Relaxed structures: Pmmn Cu3Sn(001) on P-4m2 AlInP2(001) [zincblende (100)]

4 cells of Cu3Sn(001) on 6 of AlInP2(001), with [010] along [110]; the film is strained by +3.6% and −0.9% in the plane and −1.7% along its normal. The learned potential PET-MAD placed the film on the substrate, for up to three pairs of terminations. DFT then relaxed up to 6 Å on each side of the interface, with the rest of the substrate held and the rest of the film rigid, and the same atoms of each slab alone.

The interface (24 Al, 72 Cu, 24 In, 48 P and 24 Sn atoms), relaxed in r2SCAN+rVV10:
192
Lattice="3.9996 3.9996 0 -11.9988 11.9988 0 0 0 50.4" pbc="T T F"
In -0.004 0.007 7.605
In -4.003 4.006 7.605
In -8.003 8.006 7.605
P -0.002 2.36 7.907
P -0.002 5.654 7.907
P -4.002 6.36 7.907
P -4.001 9.653 7.907
P -8.001 10.359 7.907
P -8.001 13.653 7.907
Al 1.999 2.001 9.268
Al -2.001 6 9.268
Al 1.997 5.999 9.266
Al -6.001 10 9.268
Al -2.003 9.999 9.266
Al -6.002 13.998 9.266
P -2.015 4.001 10.586
P 2.019 3.999 10.587
P -6.015 8 10.586
P -1.981 7.998 10.587
P -10.015 12 10.586
P -5.98 11.998 10.587
In 0 0 12.131
In -4 4 12.131
In 0 4 12.131
In -7.999 7.999 12.131
In -4 7.999 12.131
In -7.999 11.999 12.131
P 0 2 13.68
P -4 5.999 13.68
P 0 5.999 13.68
P -7.999 9.999 13.68
P -4 9.999 13.68
P -7.999 13.999 13.68
Al -2 2 14.975
Al 2 2 14.975
Al -5.999 5.999 14.975
Al -2 5.999 14.975
Al -9.999 9.999 14.975
Al -5.999 9.999 14.975
P -2 4 16.269
P 2 4 16.269
P -5.999 7.999 16.269
P -2 7.999 16.269
P -9.999 11.999 16.269
P -5.999 11.999 16.269
In 0 0 17.819
In -4 4 17.819
In 0 4 17.819
In -7.999 7.999 17.819
In -4 7.999 17.819
In -7.999 11.999 17.819
P 0 2 19.368
P -4 5.999 19.368
P 0 5.999 19.368
P -7.999 9.999 19.368
P -4 9.999 19.368
P -7.999 13.999 19.368
Al -2 2 20.663
Al 2 2 20.663
Al -5.999 5.999 20.663
Al -2 5.999 20.663
Al -9.999 9.999 20.663
Al -5.999 9.999 20.663
P -2 4 21.957
P 2 4 21.957
P -5.999 7.999 21.957
P -2 7.999 21.957
P -9.999 11.999 21.957
P -5.999 11.999 21.957
In -4 7.999 23.439
In -4.002 4.006 23.496
In 0.004 3.95 23.515
In -8.004 12.048 23.515
In -3.997 11.993 23.496
In 0 0 23.573
P -4.029 6.05 24.988
P -0.024 5.982 24.997
P -3.975 9.949 24.988
P -7.981 10.017 24.999
P 0.032 2.009 25.176
P -8.035 13.989 25.177
Al -2.065 2.068 26.339
Al -2.037 6.027 26.26
Al -5.967 9.966 26.259
Al -2.002 9.998 26.301
Al -5.94 13.934 26.342
Al 1.997 1.999 26.597
P -2.449 4.094 27.522
P -5.572 11.902 27.527
P -6.116 7.974 27.617
P -1.899 8.023 27.62
P 1.892 4.175 27.799
P -9.91 11.825 27.804
In -0.441 4.512 28.87
In -7.581 11.479 28.875
In -4.01 7.997 28.96
Sn -4.356 4.402 29.782
Sn -3.694 11.594 29.76
Sn 2.608 5.35 30.15
Sn -6.648 14.638 30.15
Cu -2.474 6.379 30.599
Cu -5.567 9.606 30.598
Cu 0.58 3.342 30.906
Cu -8.624 12.647 30.903
Cu 0.077 6.011 31.01
Cu -8.119 9.977 31.008
Cu -1.975 3.882 31.125
Cu -5.025 6.811 31.072
Cu -3.011 9.193 31.07
Cu -6.068 12.104 31.133
Cu 0.894 0.926 31.341
Cu 3.063 3.063 31.34
Cu -1.376 7.689 32.368
Cu -6.675 8.296 32.362
Cu 1.608 4.653 32.659
Cu -3.52 5.449 32.664
Cu -4.526 10.542 32.662
Cu -9.65 11.336 32.659
Cu -0.578 2.469 32.855
Cu -7.469 13.518 32.855
Cu -2.022 9.996 33.249
Cu 0.968 7.025 33.28
Sn -4.023 7.997 33.343
Cu -5.014 12.964 33.281
Sn -0.992 5.086 33.369
Sn -7.053 10.901 33.371
Sn 1.977 1.996 33.465
Cu 3.977 3.995 33.52
Sn -7.492 7.511 34.962
Sn -0.554 8.478 34.962
Sn 2.435 5.499 35.073
Sn -10.481 10.49 35.072
Cu 0.456 3.511 35.187
Cu -2.538 6.487 35.182
Cu -5.507 9.502 35.183
Cu -8.502 12.477 35.186
Cu 0.988 1.006 35.822
Cu 2.965 2.984 35.822
Cu -2.011 4.006 35.822
Cu -0.035 5.983 35.822
Cu -5.011 7.005 35.822
Cu -3.035 8.983 35.822
Cu -8.011 10.005 35.822
Cu -6.034 11.983 35.822
Cu -0.534 2.483 37.304
Cu 1.489 4.506 37.303
Cu -3.534 5.483 37.304
Cu -1.51 7.505 37.303
Cu -6.534 8.482 37.304
Cu -4.51 10.505 37.303
Cu -9.534 11.482 37.304
Cu -7.51 13.505 37.303
Cu 3.977 3.994 37.975
Cu 0.977 6.993 37.975
Cu -2.022 9.993 37.975
Cu -5.022 12.993 37.975
Sn 1.976 1.995 38.133
Sn -1.023 4.995 38.133
Sn -4.023 7.995 38.133
Sn -7.023 10.994 38.133
Sn 2.478 5.492 39.671
Sn -0.522 8.492 39.671
Sn -3.522 11.492 39.671
Sn -6.522 14.492 39.671
Cu 0.477 3.494 39.859
Cu -2.523 6.494 39.859
Cu -5.522 9.494 39.859
Cu -8.522 12.493 39.859
Cu 1.031 1.047 40.451
Cu 2.924 2.94 40.453
Cu -1.969 4.047 40.451
Cu -0.076 5.94 40.453
Cu -4.969 7.046 40.451
Cu -3.075 8.94 40.453
Cu -7.968 10.046 40.451
Cu -6.075 11.94 40.453
Cu -0.535 2.479 41.989
Cu 1.493 4.504 41.992
Cu -3.535 5.479 41.989
Cu -1.507 7.504 41.992
Cu -6.534 8.479 41.989
Cu -4.506 10.504 41.992
Cu -9.534 11.479 41.989
Cu -7.506 13.504 41.992
Cu 3.98 3.993 42.43
Cu 0.98 6.992 42.43
Cu -2.019 9.992 42.43
Cu -5.019 12.992 42.43
Sn 1.976 1.993 42.867
Sn -1.024 4.993 42.867
Sn -4.024 7.992 42.867
Sn -7.023 10.992 42.867

The strained slab of Pmmn Cu3Sn(001) alone (72 Cu and 24 Sn atoms), relaxed in r2SCAN+rVV10:
96
Lattice="3.9996 3.9996 0 -11.9988 11.9988 0 0 0 25.6" pbc="T T F"
Sn 2.471 5.493 6.505
Sn -0.528 8.492 6.505
Sn -3.528 11.492 6.505
Sn -6.528 14.492 6.505
Cu 0.471 3.493 6.955
Cu -2.529 6.493 6.955
Cu -5.528 9.493 6.955
Cu -8.528 12.492 6.955
Cu 0.963 0.985 7.377
Cu 2.98 3.001 7.377
Cu -2.037 3.985 7.377
Cu -0.02 6.001 7.377
Cu -5.036 6.985 7.377
Cu -3.02 9.001 7.377
Cu -8.036 9.985 7.377
Cu -6.02 12 7.377
Cu -0.595 2.428 8.907
Cu 1.537 4.559 8.907
Cu -3.594 5.427 8.907
Cu -1.463 7.559 8.907
Cu -6.594 8.427 8.907
Cu -4.463 10.558 8.907
Cu -9.594 11.427 8.907
Cu -7.462 13.558 8.907
Cu 3.971 3.993 9.549
Cu 0.971 6.993 9.549
Cu -2.029 9.993 9.549
Cu -5.028 12.992 9.549
Sn 1.971 1.994 9.641
Sn -1.029 4.993 9.641
Sn -4.029 7.993 9.641
Sn -7.028 10.993 9.641
Sn 2.47 5.493 11.265
Sn -0.53 8.493 11.265
Sn -3.529 11.493 11.265
Sn -6.529 14.492 11.265
Cu 0.47 3.494 11.367
Cu -2.53 6.494 11.367
Cu -5.529 9.493 11.367
Cu -8.529 12.493 11.367
Cu 0.982 1.005 12.041
Cu 2.958 2.982 12.042
Cu -2.018 4.005 12.041
Cu -0.042 5.982 12.042
Cu -5.018 7.004 12.041
Cu -3.041 8.982 12.042
Cu -8.018 10.004 12.041
Cu -6.041 11.982 12.042
Cu -0.541 2.482 13.523
Cu 1.483 4.504 13.523
Cu -3.541 5.481 13.523
Cu -1.517 7.504 13.523
Cu -6.54 8.481 13.523
Cu -4.517 10.504 13.523
Cu -9.54 11.481 13.523
Cu -7.516 13.504 13.523
Cu 3.97 3.992 14.195
Cu 0.971 6.992 14.195
Cu -2.029 9.992 14.195
Cu -5.029 12.991 14.195
Sn 1.97 1.994 14.352
Sn -1.03 4.994 14.352
Sn -4.03 7.993 14.352
Sn -7.03 10.993 14.352
Sn 2.471 5.491 15.89
Sn -0.529 8.491 15.89
Sn -3.529 11.491 15.89
Sn -6.528 14.49 15.89
Cu 0.47 3.493 16.078
Cu -2.529 6.493 16.078
Cu -5.529 9.493 16.078
Cu -8.529 12.492 16.078
Cu 1.024 1.046 16.671
Cu 2.917 2.939 16.673
Cu -1.976 4.045 16.671
Cu -0.082 5.939 16.673
Cu -4.975 7.045 16.671
Cu -3.082 8.939 16.673
Cu -7.975 10.045 16.671
Cu -6.082 11.938 16.673
Cu -0.542 2.478 18.208
Cu 1.486 4.503 18.211
Cu -3.541 5.478 18.208
Cu -1.513 7.503 18.211
Cu -6.541 8.478 18.208
Cu -4.513 10.503 18.211
Cu -9.541 11.477 18.208
Cu -7.513 13.502 18.211
Cu 3.973 3.991 18.65
Cu 0.974 6.991 18.65
Cu -2.026 9.991 18.65
Cu -5.026 12.991 18.65
Sn 1.969 1.992 19.087
Sn -1.031 4.992 19.087
Sn -4.03 7.991 19.087
Sn -7.03 10.991 19.087
